Relaxed point defects in InBiNa2Te4 (R-3m)

Each is one defect in a periodic cell, named by the atoms that it adds and removes. Nearby atoms may have rearranged, and its site needn't be the most stable one. Unless it was free, the lattice is the bulk crystal's, which may come from another functional.

One Te vacancy (Bi7In7Na14Te27, charge +2), relaxed in r2SCAN+rVV10:
55
Lattice="-8.719 -7.5509 0 2.1798 -11.3264 0 0 -2.517 15.0393" pbc="T T T"
In -6.495 -11.365 0.044
In -2.157 -11.261 0.011
In -4.415 -7.57 0.028
In -2.181 -3.765 0.012
Te -4.39 -4.981 1.642
Te -4.317 -12.651 1.674
Te 0.058 -12.51 1.656
Te -6.543 -8.794 1.691
Te -2.129 -8.762 1.669
Te -0.015 -5.055 1.651
Na -2.163 -13.868 3.777
Na -6.533 -13.706 3.803
Na -4.359 -10.076 3.756
Na -0.123 -10.13 3.811
Na -6.422 -6.351 3.81
Na -2.182 -6.284 3.755
Na -0.012 -2.53 3.766
Te -6.542 -18.856 5.641
Te 0.008 -7.567 5.633
Te -4.392 -15.113 5.654
Te -2.223 -11.36 5.697
Te -6.542 -11.295 5.695
Te -4.326 -7.568 5.687
Te -2.185 -3.793 5.669
Bi -6.556 -16.353 7.507
Bi -4.38 -12.594 7.546
Bi -0.003 -12.596 7.503
Bi -6.523 -8.778 7.523
Bi -2.159 -8.822 7.532
Bi -4.356 -5.035 7.518
Bi 0.001 -5.034 7.515
Te 0.033 -2.506 9.345
Te -4.369 -17.579 9.372
Te -6.556 -13.84 9.381
Te -2.156 -13.838 9.36
Te 0.009 -10.095 9.372
Te -4.348 -10.046 9.375
Te -2.174 -6.279 9.36
Na -0.015 -7.633 11.24
Na -4.427 -7.497 11.234
Na -2.099 -3.715 11.241
Na -6.534 -18.877 11.288
Na -4.37 -15.063 11.285
Na -2.18 -11.361 11.299
Na -6.522 -11.309 11.297
Te -2.056 -16.293 13.287
Te -2.35 -8.78 13.297
Te 0.024 -5.19 13.307
Te -4.379 -12.616 13.42
Te -6.557 -16.462 13.528
Te 0.047 -12.555 13.491
Te -6.677 -8.789 13.545
In -0.281 -9.921 14.847
In -4.098 -17.464 14.86
In -0.006 -2.826 14.878

One Te vacancy (Bi7In7Na14Te27, charge +1, atomic moments summing to 0.5 μB), relaxed in r2SCAN+rVV10:
55
Lattice="-8.719 -7.5509 0 2.1798 -11.3264 0 0 -2.517 15.0393" pbc="T T T"
In -6.494 -11.386 0.037
In -2.129 -11.231 0.006
In -4.439 -7.584 0.023
In -2.189 -3.79 0.014
Te -4.306 -12.666 1.685
Te 0.056 -12.536 1.655
Te -6.61 -8.77 1.705
Te -2.167 -8.779 1.691
Te -0.063 -5.061 1.685
Te -4.434 -4.98 1.656
Na -2.17 -13.865 3.746
Na -4.366 -10.074 3.695
Na -2.197 -6.287 3.713
Na -0.009 -2.529 3.734
Na -6.529 -13.694 3.752
Na -0.142 -10.131 3.781
Na -6.427 -6.357 3.78
Te -6.549 -18.856 5.645
Te 0.014 -7.566 5.625
Te -4.399 -15.114 5.656
Te -2.228 -11.361 5.697
Te -6.534 -11.296 5.687
Te -4.327 -7.568 5.679
Te -2.186 -3.791 5.66
Bi -6.557 -16.351 7.513
Bi -0.004 -12.597 7.509
Bi -6.523 -8.774 7.522
Bi -2.157 -8.818 7.531
Bi -4.356 -5.035 7.52
Bi 0.005 -5.037 7.514
Bi -4.383 -12.598 7.552
Te 0.04 -2.508 9.347
Te -4.365 -17.577 9.376
Te -6.558 -13.837 9.388
Te -2.158 -13.839 9.368
Te 0.006 -10.094 9.379
Te -4.345 -10.045 9.373
Te -2.17 -6.277 9.359
Na -6.53 -18.875 11.315
Na -4.375 -15.066 11.337
Na -2.178 -11.351 11.348
Na -6.514 -11.302 11.349
Na -0.014 -7.636 11.287
Na -4.429 -7.505 11.277
Na -2.089 -3.715 11.283
Te -2.036 -16.296 13.287
Te -2.326 -8.756 13.295
Te 0.022 -5.178 13.304
Te -4.346 -12.61 13.396
Te -6.5 -16.46 13.473
Te 0.092 -12.566 13.46
Te -6.682 -8.774 13.525
In -4.09 -17.444 14.849
In -0.249 -9.932 14.865
In -0.008 -2.829 14.875

One Bi vacancy (Bi6In7Na14Te28, charge -3), loosely relaxed in r2SCAN+rVV10:
55
Lattice="-8.719 -7.5509 0 2.1798 -11.3264 0 0 -2.517 15.0393" pbc="T T T"
In -0.009 -7.543 -0.001
In -0.007 -0.011 0.005
Te -4.345 -12.564 1.648
Te -6.53 -16.333 1.663
Te 0.005 -12.569 1.669
Te -6.527 -8.787 1.664
Te -2.168 -8.782 1.671
Te -4.344 -5.022 1.668
Te 0.03 -5.002 1.655
Na -4.39 -17.612 3.817
Na -6.544 -13.89 3.822
Na -4.352 -10.08 3.759
Na 0.028 -10.05 3.814
Na -2.129 -6.304 3.839
Na -0.021 -2.486 3.832
Na -2.227 -13.902 3.854
Te -6.517 -11.348 5.643
Te -6.551 -18.879 5.662
Te -4.381 -15.14 5.679
Te -2.181 -11.313 5.655
Te -4.397 -7.575 5.662
Te -0.008 -7.564 5.689
Te -2.172 -3.785 5.697
Bi -2.296 -16.34 7.498
Bi -4.435 -12.705 7.537
Bi 0.082 -12.475 7.511
Bi -2.061 -8.832 7.547
Bi -6.594 -8.699 7.546
Bi 0.06 -5.155 7.498
Te -4.346 -17.617 9.348
Te -4.366 -10.063 9.334
Te -2.177 -13.861 9.369
Te -6.517 -13.847 9.365
Te 0.02 -10.045 9.355
Te -2.137 -6.272 9.363
Te -0.011 -2.503 9.383
Na -6.53 -18.846 11.209
Na -4.379 -15.123 11.215
Na -6.516 -11.369 11.189
Na -2.14 -11.278 11.177
Na 0.038 -7.568 11.216
Na -4.396 -7.541 11.188
Na -0.003 -15.098 11.265
Te -6.54 -16.393 13.371
Te -2.191 -16.391 13.362
Te -4.357 -12.607 13.362
Te -0.013 -12.612 13.384
Te -6.564 -8.85 13.377
Te -2.191 -8.831 13.365
Te -0.014 -5.061 13.367
In -4.348 -17.638 15.033
In -6.528 -13.836 15.026
In -2.177 -13.844 15.037
In -4.358 -10.073 15.035
In -2.179 -6.294 15.036

One Bi vacancy (Bi6In7Na14Te28, charge -2, atomic moments summing to 0.6 μB), loosely relaxed in r2SCAN+rVV10:
55
Lattice="-8.719 -7.5509 0 2.1798 -11.3264 0 0 -2.517 15.0393" pbc="T T T"
In 2.169 -11.335 0.005
Te -4.341 -12.564 1.649
Te -6.529 -16.331 1.668
Te 0.004 -12.569 1.667
Te -6.528 -8.788 1.664
Te -2.169 -8.781 1.668
Te -4.338 -5.021 1.668
Te 0.033 -4.995 1.661
Na -4.349 -10.078 3.735
Na -4.368 -17.614 3.761
Na -6.541 -13.884 3.783
Na -2.241 -13.909 3.83
Na 0.006 -10.072 3.76
Na -2.084 -6.33 3.816
Na -0.015 -2.434 3.808
Te -6.522 -11.345 5.647
Te -6.548 -18.814 5.689
Te -4.396 -15.139 5.698
Te -2.176 -11.322 5.676
Te -4.394 -7.566 5.664
Te 0.032 -7.608 5.726
Te -2.148 -3.779 5.69
Bi -2.277 -16.344 7.479
Bi -4.441 -12.696 7.532
Bi 0.084 -12.474 7.497
Bi -2.081 -8.836 7.55
Bi -6.583 -8.693 7.543
Bi 0.056 -5.158 7.484
Te -4.388 -17.566 9.304
Te -6.524 -13.913 9.345
Te 0.028 -10.045 9.338
Te -2.177 -13.853 9.356
Te -4.39 -10.071 9.351
Te -2.139 -6.283 9.364
Te -0.01 -2.507 9.379
Na -6.529 -18.848 11.239
Na -6.525 -11.416 11.234
Na -2.126 -11.266 11.212
Na -4.444 -7.512 11.208
Na -4.361 -15.109 11.275
Na -0.003 -15.103 11.294
Na 0.013 -7.567 11.273
Te -6.541 -16.396 13.363
Te -2.187 -16.395 13.363
Te -4.356 -12.611 13.363
Te -0.015 -12.613 13.378
Te -6.565 -8.854 13.376
Te -2.199 -8.831 13.366
Te -0.011 -5.063 13.367
In -4.349 -17.642 15.032
In -6.524 -13.841 15.026
In -2.177 -13.846 15.036
In -4.361 -10.073 15.036
In -0.007 -10.053 15.037
In -2.172 -6.296 15.037

One In vacancy (Bi7In6Na14Te28, charge -3), relaxed in r2SCAN+rVV10:
55
Lattice="-8.719 -7.5509 0 2.1798 -11.3264 0 0 -2.517 15.0393" pbc="T T T"
In -6.596 -11.255 0.02
In -4.431 -7.572 0.01
In -2.157 -3.688 0.029
Te -4.367 -12.589 1.552
Te -6.533 -16.218 1.665
Te -2.128 -8.779 1.671
Te -4.367 -5.058 1.682
Te -0.036 -5.006 1.702
Te -0.192 -12.655 1.751
Te -6.358 -8.893 1.752
Na 0.1 -10.09 3.495
Na -6.625 -6.329 3.497
Na -0.002 -2.399 3.476
Na -2.277 -13.897 3.62
Na -6.543 -13.803 3.577
Na -4.252 -10.131 3.588
Na -2.187 -6.296 3.605
Te -6.55 -11.318 5.636
Te -6.558 -18.876 5.668
Te -4.386 -15.135 5.656
Te -2.161 -11.33 5.664
Te -4.376 -7.561 5.662
Te -0.023 -7.572 5.667
Te -2.18 -3.782 5.658
Bi -2.183 -16.357 7.516
Bi -6.559 -16.349 7.549
Bi -4.354 -12.59 7.502
Bi -0.004 -12.599 7.528
Bi -6.54 -8.797 7.506
Bi -2.189 -8.804 7.531
Bi 0.019 -5.039 7.484
Te -4.36 -17.614 9.376
Te -6.521 -13.82 9.367
Te -2.166 -13.831 9.373
Te -4.38 -10.064 9.368
Te 0.008 -10.074 9.396
Te -2.155 -6.256 9.374
Te 0.015 -2.517 9.365
Na -4.357 -15.098 11.43
Na -2.29 -11.264 11.445
Na -4.262 -7.493 11.409
Na 0.083 -15.064 11.533
Na -6.642 -11.301 11.537
Na 0.003 -7.589 11.457
Na -6.542 -18.992 11.557
Te -6.506 -16.39 13.334
Te -2.175 -16.334 13.35
Te -0.185 -12.502 13.277
Te -6.347 -8.737 13.278
Te -4.415 -12.615 13.363
Te -0.01 -5.173 13.366
Te -2.174 -8.805 13.475
In -4.385 -17.708 15.003
In -2.109 -13.821 15.022
In 0.05 -10.138 15.012

One In vacancy (Bi7In6Na14Te28, charge -2, atomic moments summing to 0.6 μB), relaxed in r2SCAN+rVV10:
55
Lattice="-8.719 -7.5509 0 2.1798 -11.3264 0 0 -2.517 15.0393" pbc="T T T"
In -4.386 -15.173 0.015
In -6.589 -11.269 0.015
In -4.423 -7.594 0.056
Te -4.324 -12.597 1.588
Te -6.547 -16.238 1.678
Te -0.2 -12.661 1.709
Te -2.134 -8.781 1.659
Te -4.361 -5.047 1.7
Te -0.046 -5.018 1.673
Te -6.387 -8.912 1.755
Na 0.072 -10.092 3.545
Na -6.623 -6.34 3.548
Na -0.021 -2.441 3.535
Na -6.552 -13.812 3.607
Na -4.272 -10.111 3.631
Na -2.184 -6.308 3.644
Na -2.259 -13.904 3.689
Te -6.547 -11.319 5.631
Te -6.559 -18.879 5.665
Te -4.394 -15.142 5.661
Te -2.159 -11.326 5.665
Te -4.375 -7.56 5.661
Te -0.023 -7.573 5.67
Te -2.181 -3.781 5.661
Bi -6.564 -16.357 7.548
Bi -2.182 -16.36 7.517
Bi -4.357 -12.594 7.495
Bi 0.003 -12.593 7.53
Bi -6.545 -8.8 7.503
Bi -2.186 -8.8 7.538
Bi 0.024 -5.034 7.486
Te -4.363 -17.612 9.371
Te -6.519 -13.821 9.364
Te -2.168 -13.835 9.37
Te -4.383 -10.066 9.367
Te 0.007 -10.072 9.399
Te -2.147 -6.254 9.371
Te 0.018 -2.513 9.367
Na -4.283 -7.486 11.343
Na -4.359 -15.086 11.389
Na -2.271 -11.282 11.401
Na 0.011 -7.582 11.422
Na -6.52 -18.952 11.502
Na 0.081 -15.052 11.48
Na -6.616 -11.301 11.486
Te -2.18 -16.346 13.332
Te -0.156 -12.481 13.278
Te -6.34 -8.732 13.323
Te -6.496 -16.375 13.36
Te -4.408 -12.612 13.373
Te -2.218 -8.795 13.446
Te 0.004 -5.158 13.353
In -2.118 -13.8 14.976
In 0.048 -10.124 15.018
In -2.157 -6.22 15.017

One interstitial Bi atom (Bi8In7Na14Te28, charge +5), loosely relaxed in r2SCAN+rVV10:
57
Lattice="-8.719 -7.5509 0 2.1798 -11.3264 0 0 -2.517 15.0393" pbc="T T T"
In -4.945 -15.112 0.101
In -2.118 -11.278 0.072
Te -4.484 -4.284 1.095
Te -4.423 -12.474 1.551
Te 0.211 -12.516 1.621
Te -6.474 -8.609 1.603
Te 0.164 -4.961 1.592
Te -2.277 -8.735 1.662
Te -6.868 -16.273 1.787
Na -2.112 -13.272 3.49
Na -4.457 -10.076 3.642
Na -1.484 -6.512 3.592
Na 0.114 -2.567 3.64
Na -5.087 -17.859 3.664
Na -6.428 -13.787 3.659
Na -0.16 -10.127 3.762
Bi -4.37 -5.167 4.173
Te -2.203 -3.803 5.49
Te -4.369 -15.174 5.58
Te -4.392 -7.67 5.668
Te 2.001 -11.511 5.819
Te -6.536 -11.409 5.753
Te -2.253 -11.301 5.791
Te 0.163 -7.663 5.765
Bi -6.501 -16.514 7.622
Bi -6.659 -8.902 7.586
Bi -2.089 -8.791 7.55
Bi 0.074 -5.154 7.59
Bi -0.145 -12.646 7.673
Bi -4.371 -12.538 7.663
Bi -2.21 -16.412 7.872
Te -6.589 -13.901 9.388
Te -4.286 -10.066 9.351
Te 0.037 -10.116 9.359
Te 0 -2.55 9.378
Te -4.307 -17.714 9.491
Te -2.182 -6.288 9.464
Te -2.27 -13.932 9.564
Na -6.376 -11.236 11.283
Na -6.591 -18.952 11.403
Na -2.151 -11.237 11.422
Na -0.06 -7.531 11.388
Na -2.089 -3.772 11.396
Na -4.437 -15.242 11.474
Na -4.345 -7.587 11.451
Te 0.277 -4.95 13.182
Te -6.661 -16.374 13.301
Te -4.246 -12.665 13.257
Te -0.049 -12.661 13.366
Te -2.215 -8.767 13.444
Te -6.599 -8.728 13.392
Te -1.988 -16.553 13.743
In -4.387 -10.205 14.823
In -6.432 -13.708 14.936
In -1.629 -6.122 14.909
In -6.505 -21.315 14.98
In -0.148 -10.115 14.993

One interstitial Bi atom (Bi8In7Na14Te28, charge +3), loosely relaxed in r2SCAN+rVV10:
57
Lattice="-8.719 -7.5509 0 2.1798 -11.3264 0 0 -2.517 15.0393" pbc="T T T"
In -4.415 -15.052 0.019
In -2.161 -11.283 0.037
Te 0.022 -4.961 1.386
Te -6.469 -8.764 1.525
Te -6.537 -16.326 1.643
Te -4.42 -12.492 1.621
Te -2.167 -8.716 1.598
Te 0.109 -12.184 1.771
Te -4.687 -5.153 1.849
Bi -2.328 -3.675 2.72
Na -4.351 -10.074 3.745
Na -6.591 -13.876 3.753
Na -8.286 -9.805 3.806
Na -4.517 -17.664 3.877
Na -2.775 -13.631 3.923
Na 0.003 -9.959 3.882
Na -2.262 -6.703 3.932
Te -6.548 -11.374 5.703
Te -2.191 -11.299 5.718
Te -4.474 -7.628 5.732
Te 0.017 -7.527 5.746
Te -2.272 -3.804 5.744
Te -6.612 -18.886 5.794
Te -4.471 -15.178 5.781
Bi -2.294 -16.453 7.582
Bi -6.584 -16.372 7.625
Bi -4.343 -12.592 7.554
Bi -0.049 -12.549 7.621
Bi -6.604 -8.876 7.6
Bi -2.222 -8.788 7.552
Bi 0.043 -5.055 7.611
Te -4.377 -17.639 9.438
Te -2.225 -13.923 9.378
Te -6.548 -13.794 9.397
Te -4.333 -10.06 9.376
Te -0.044 -10.096 9.419
Te -2.192 -6.292 9.399
Te -0.051 -2.523 9.433
Na -2.167 -11.458 11.185
Na -6.434 -11.213 11.238
Na 0.045 -7.556 11.23
Na -6.565 -18.885 11.336
Na -4.369 -15.137 11.316
Na -0.066 -15.124 11.284
Na -4.344 -7.539 11.283
Te -2.142 -9.001 13.201
Te 0.186 -4.928 13.164
Te 0.045 -12.683 13.348
Te -4.209 -12.629 13.274
Te -6.537 -16.358 13.36
Te -6.431 -8.754 13.352
Te -2.053 -16.431 13.552
In -1.828 -6.434 14.265
In -6.376 -13.719 14.843
In 0.047 -10.235 14.931
In -8.573 -9.973 14.922
In -4.304 -10.09 14.95

One interstitial In atom (Bi7In8Na14Te28, charge +3), relaxed in r2SCAN+rVV10:
57
Lattice="-8.719 -7.5509 0 2.1798 -11.3264 0 0 -2.517 15.0393" pbc="T T T"
Te -6.602 -16.296 1.619
Te -4.387 -12.533 1.584
Te 0.119 -12.529 1.598
Te -2.166 -8.871 1.627
Te -6.532 -8.833 1.589
Te 0.06 -4.985 1.585
Te -4.374 -5.013 1.764
Na -4.803 -17.863 3.536
Na -2.132 -13.362 3.483
Na -1.761 -6.505 3.522
Na -6.506 -13.811 3.606
Na -4.401 -10.071 3.604
Na 0.046 -2.563 3.633
Na -0.001 -10.066 3.697
In -4.383 -5.039 4.529
Te -4.432 -15.07 5.611
Te -4.373 -7.629 5.574
Te -2.14 -3.743 5.575
Te -6.629 -18.947 5.741
Te -6.525 -11.347 5.709
Te -2.216 -11.263 5.731
Te 0.084 -7.581 5.72
Bi -6.632 -8.846 7.545
Bi -2.122 -8.767 7.532
Bi -6.538 -16.42 7.565
Bi -0.083 -12.571 7.569
Bi -4.354 -12.493 7.589
Bi 0.087 -5.084 7.551
Bi -2.193 -16.359 7.923
Te -6.546 -13.848 9.376
Te 0.003 -10.063 9.371
Te -4.329 -10.033 9.365
Te 0.001 -2.502 9.365
Te -4.358 -17.657 9.476
Te -2.215 -13.829 9.496
Te -2.142 -6.268 9.455
Na -6.506 -11.284 11.346
Na -6.542 -18.953 11.442
Na -4.378 -15.17 11.448
Na -0.027 -15.098 11.44
Na -2.203 -11.23 11.442
Na -4.332 -7.563 11.409
Na -0.005 -7.55 11.436
Te -6.594 -16.395 13.314
Te -4.348 -12.641 13.299
Te -0.027 -12.595 13.327
Te 0.035 -5.009 13.284
Te -2.177 -16.456 13.479
Te -6.49 -8.787 13.459
Te -2.262 -8.792 13.492
In -6.536 -13.836 14.918
In -6.514 -21.344 14.963
In -4.493 -17.548 15.028
In -2.15 -13.87 14.976
In -4.357 -10.239 15.026
In -0.044 -10.079 14.992
In -2.025 -6.196 15.008

One interstitial In atom (Bi7In8Na14Te28, charge +1), loosely relaxed in r2SCAN+rVV10:
57
Lattice="-8.719 -7.5509 0 2.1798 -11.3264 0 0 -2.517 15.0393" pbc="T T T"
In -6.531 -18.84 0.049
In -6.508 -11.325 0.041
In -2.19 -11.299 0.026
In -4.372 -7.586 0.042
In -4.398 -15.101 0.053
In 0.007 -7.577 0.067
In -2.187 -3.77 1.39
Te -6.542 -16.344 1.736
Te -4.303 -12.569 1.674
Te -6.562 -8.829 1.684
Te -2.175 -8.779 1.696
Te -0.007 -12.342 1.908
Te -4.552 -5.153 1.9
Te 0.214 -5.145 1.905
Na -2.27 -13.794 3.842
Na -4.374 -10.08 3.756
Na -2.182 -6.402 3.835
Na 0.091 -2.465 3.832
Na -4.45 -17.698 3.866
Na -6.419 -13.887 3.868
Na -0.008 -9.94 3.869
Te -6.547 -11.334 5.734
Te -2.2 -11.302 5.728
Te -4.363 -7.588 5.728
Te -2.194 -3.786 5.671
Te -6.572 -18.881 5.752
Te -4.347 -15.144 5.753
Te 0.008 -7.518 5.757
Bi -4.358 -12.578 7.543
Bi -0.03 -12.598 7.547
Bi -6.548 -16.361 7.591
Bi -6.535 -8.81 7.565
Bi -2.164 -8.802 7.581
Bi -4.338 -5.073 7.555
Bi -0.017 -4.988 7.571
Te -4.355 -17.607 9.398
Te -2.198 -13.876 9.376
Te -6.55 -13.796 9.38
Te -4.329 -10.066 9.386
Te 0.012 -10.096 9.409
Te 0.002 -2.467 9.408
Te -2.164 -6.281 9.457
Na -4.483 -15.058 11.271
Na -0.002 -14.99 11.289
Na -2.185 -11.458 11.268
Na -6.452 -11.239 11.274
Na -4.445 -7.595 11.285
Na 0.092 -7.601 11.278
Na -6.52 -18.857 11.388
Te -2.396 -16.254 13.229
Te -2.174 -9.048 13.224
Te 0.187 -4.911 13.231
Te -4.363 -12.6 13.402
Te -0.01 -12.612 13.44
Te -6.523 -8.788 13.447
Te -6.603 -16.369 13.459
In -2.177 -6.292 13.753

Te in place of one Na atom (Bi7In7Na13Te29, charge +1), relaxed in r2SCAN+rVV10:
56
Lattice="-8.719 -7.5509 0 2.1798 -11.3264 0 0 -2.517 15.0393" pbc="T T T"
In -2.199 -11.436 0.08
In -6.592 -11.112 0.097
In -4.131 -7.716 0.199
Te -6.546 -16.36 1.585
Te -4.407 -12.6 1.601
Te -6.504 -8.663 1.626
Te -4.397 -5.056 1.64
Te 0.066 -5.053 1.57
Te 0.093 -12.68 1.708
Te -2.069 -8.787 1.83
Na -4.37 -17.56 3.724
Na -6.556 -13.865 3.706
Na -2.19 -13.844 3.696
Na -4.35 -10.093 3.698
Na 0.087 -10.146 3.738
Na -2.149 -6.239 3.711
Na 0.078 -2.528 3.707
Te -4.355 -15.083 5.649
Te -2.095 -3.72 5.596
Te -6.484 -18.863 5.681
Te -6.504 -11.315 5.666
Te -2.141 -11.33 5.672
Te -4.325 -7.575 5.677
Te 0.017 -7.544 5.703
Bi -6.481 -16.353 7.538
Bi -4.339 -12.577 7.507
Bi 0.04 -12.584 7.514
Bi -6.522 -8.791 7.549
Bi -2.194 -8.798 7.524
Bi -4.328 -5.002 7.477
Bi 0.019 -5.04 7.467
Te -4.214 -17.533 9.304
Te -2.141 -13.83 9.338
Te -2.158 -6.261 9.337
Te -6.499 -13.819 9.354
Te -4.33 -10.058 9.369
Te 0.071 -10.074 9.434
Te 0.041 -2.453 9.456
Na -4.331 -15.078 11.336
Na -0.036 -15.135 11.325
Na -6.527 -11.397 11.332
Na -2.218 -11.341 11.307
Na -4.368 -7.579 11.316
Na -0.028 -7.514 11.278
Te -6.573 -18.891 11.523
Te -6.657 -16.558 13.203
Te -6.829 -8.838 13.215
Te -2.23 -16.498 13.349
Te -0.053 -5.129 13.344
Te -0.276 -12.725 13.41
Te -4.463 -12.615 13.403
Te -2.321 -8.878 13.395
In -4.36 -17.665 15.033
In 2.032 -13.874 14.989
In -0.053 -10.132 15.012
In -2.212 -6.327 15.021

Te in place of one Na atom (Bi7In7Na13Te29, charge +3), relaxed in r2SCAN+rVV10:
56
Lattice="-8.719 -7.5509 0 2.1798 -11.3264 0 0 -2.517 15.0393" pbc="T T T"
In -6.593 -11.148 0.104
In -2.398 -11.521 0.217
In -4.137 -7.645 0.165
Te -6.525 -16.357 1.522
Te 0.022 -12.549 1.56
Te -1.992 -8.907 1.631
Te -6.511 -8.665 1.613
Te -4.364 -5.033 1.622
Te 0.002 -5.025 1.601
Te -4.555 -12.66 1.698
Na -4.378 -17.562 3.712
Na -2.208 -13.852 3.702
Na -4.346 -10.082 3.702
Na 0.089 -10.147 3.744
Na -2.175 -6.324 3.702
Na 0.001 -2.515 3.696
Na -6.629 -13.906 3.76
Te -6.507 -18.903 5.693
Te -4.393 -15.137 5.698
Te -6.554 -11.314 5.67
Te -2.147 -11.343 5.679
Te -4.351 -7.595 5.72
Te -0.011 -7.579 5.736
Te -2.226 -3.795 5.707
Bi -2.159 -16.313 7.536
Bi -4.358 -12.591 7.511
Bi 0.006 -12.569 7.531
Bi -2.274 -8.815 7.528
Bi 0.038 -5.114 7.475
Bi -6.5 -16.389 7.569
Bi -6.559 -8.843 7.563
Te -2.165 -13.828 9.345
Te -6.513 -13.836 9.352
Te -4.358 -10.085 9.378
Te -2.164 -6.284 9.35
Te -4.378 -17.64 9.479
Te 0.045 -10.106 9.512
Te 0.02 -2.474 9.516
Na -4.313 -15.039 11.313
Na -6.482 -11.412 11.345
Na -2.267 -11.342 11.336
Na -4.282 -7.555 11.299
Na -0.017 -7.481 11.293
Na -2.251 -3.845 11.323
Te -6.57 -18.895 11.376
Te 0.111 -12.525 13.124
Te -6.564 -16.447 13.18
Te -6.619 -8.771 13.161
Te -2.219 -16.347 13.406
Te -2.24 -8.858 13.382
Te 0.022 -5.061 13.353
Te -4.323 -12.642 13.468
In 2.17 -13.824 14.925
In 0.042 -10.03 14.946
In -4.362 -17.677 14.977
In -2.189 -6.31 15.011

Te in place of one Na atom (Bi7In7Na13Te29, charge +2, atomic moments summing to 0.6 μB), loosely relaxed in r2SCAN+rVV10:
56
Lattice="-8.719 -7.5509 0 2.1798 -11.3264 0 0 -2.517 15.0393" pbc="T T T"
In -2.218 -11.427 0.036
In -6.574 -11.112 0.116
In -4.126 -7.687 0.205
Te -6.523 -16.36 1.544
Te -4.428 -12.611 1.591
Te 0.057 -12.621 1.639
Te -6.513 -8.655 1.617
Te -4.381 -5.049 1.627
Te 0.057 -5.044 1.569
Te -2.041 -8.856 1.744
Na -4.368 -17.569 3.735
Na -6.55 -13.872 3.703
Na -2.202 -13.845 3.694
Na -4.348 -10.097 3.698
Na 0.092 -10.143 3.745
Na -2.156 -6.28 3.702
Na 0.012 -2.532 3.711
Te -6.504 -18.894 5.698
Te -4.374 -15.119 5.683
Te -6.536 -11.314 5.669
Te -2.148 -11.337 5.677
Te -4.329 -7.58 5.709
Te 0.016 -7.548 5.717
Te -2.203 -3.783 5.691
Bi -2.174 -16.337 7.538
Bi -4.346 -12.582 7.513
Bi 0.011 -12.581 7.531
Bi -6.531 -8.82 7.549
Bi -2.235 -8.802 7.51
Bi 0.021 -5.087 7.481
Bi -6.505 -16.369 7.555
Te -2.162 -6.282 9.35
Te -4.305 -17.599 9.416
Te -6.513 -13.83 9.358
Te -2.16 -13.83 9.353
Te -4.346 -10.069 9.37
Te 0.024 -10.081 9.465
Te 0.023 -2.488 9.466
Na -4.319 -15.048 11.335
Na -6.507 -11.394 11.332
Na -2.257 -11.325 11.317
Na -4.308 -7.577 11.315
Na -0.029 -7.495 11.288
Na -2.221 -3.828 11.318
Te -6.566 -18.874 11.456
Te -6.609 -16.491 13.173
Te -6.724 -8.794 13.182
Te -0.15 -12.653 13.315
Te -2.211 -16.45 13.354
Te -4.414 -12.61 13.424
Te -2.282 -8.87 13.401
Te -0.01 -5.095 13.351
In -4.351 -17.651 15.006
In 2.09 -13.856 14.962
In -0.014 -10.098 14.99
In -2.192 -6.314 15.022

Te in place of one Bi atom (Bi6In7Na14Te29, charge +1), loosely relaxed in r2SCAN+rVV10:
56
Lattice="-8.719 -7.5509 0 2.1798 -11.3264 0 0 -2.517 15.0393" pbc="T T T"
In -6.542 -11.334 0.003
In -2.178 -11.327 0
Te 0.022 -12.56 1.648
Te -4.346 -5.009 1.648
Te -6.523 -16.339 1.652
Te -4.346 -12.562 1.66
Te -6.528 -8.787 1.652
Te -2.166 -8.788 1.652
Te 0.007 -5.02 1.658
Na -6.534 -13.836 3.643
Na -2.169 -13.843 3.638
Na 0 -10.07 3.64
Na -6.513 -6.289 3.643
Na -2.184 -6.293 3.645
Na 0.007 -2.525 3.646
Na -4.354 -10.067 3.663
Te -6.534 -18.81 5.702
Te -4.43 -15.134 5.71
Te -2.189 -11.36 5.66
Te -6.561 -11.324 5.665
Te 0.055 -7.603 5.702
Te -4.336 -7.55 5.658
Te -2.191 -3.79 5.651
Te -6.53 -16.369 7.526
Bi -4.348 -12.565 7.52
Bi -0.002 -12.6 7.519
Bi -6.516 -8.829 7.517
Bi -2.201 -8.822 7.517
Bi -4.344 -5.044 7.522
Bi -0.004 -5.016 7.521
Te -4.403 -17.575 9.325
Te -6.538 -13.914 9.319
Te 0.08 -10.034 9.322
Te -2.157 -13.82 9.363
Te -4.344 -10.067 9.381
Te -2.193 -6.301 9.368
Te 0.03 -2.532 9.363
Na -6.535 -18.892 11.384
Na -4.349 -15.094 11.382
Na 0.001 -15.114 11.367
Na -6.544 -11.326 11.39
Na -2.195 -11.332 11.389
Na -4.352 -7.559 11.393
Na -0.015 -7.545 11.384
Te -6.55 -16.382 13.376
Te -2.19 -16.381 13.38
Te -4.376 -12.611 13.386
Te -0.013 -12.609 13.37
Te -6.545 -8.832 13.378
Te -2.187 -8.839 13.38
Te -0.01 -5.063 13.378
In -4.362 -17.616 15.035
In -8.715 -10.066 15.031
In -4.358 -10.069 15.038
In 0.005 -10.072 15.034
In -2.176 -6.294 15.036
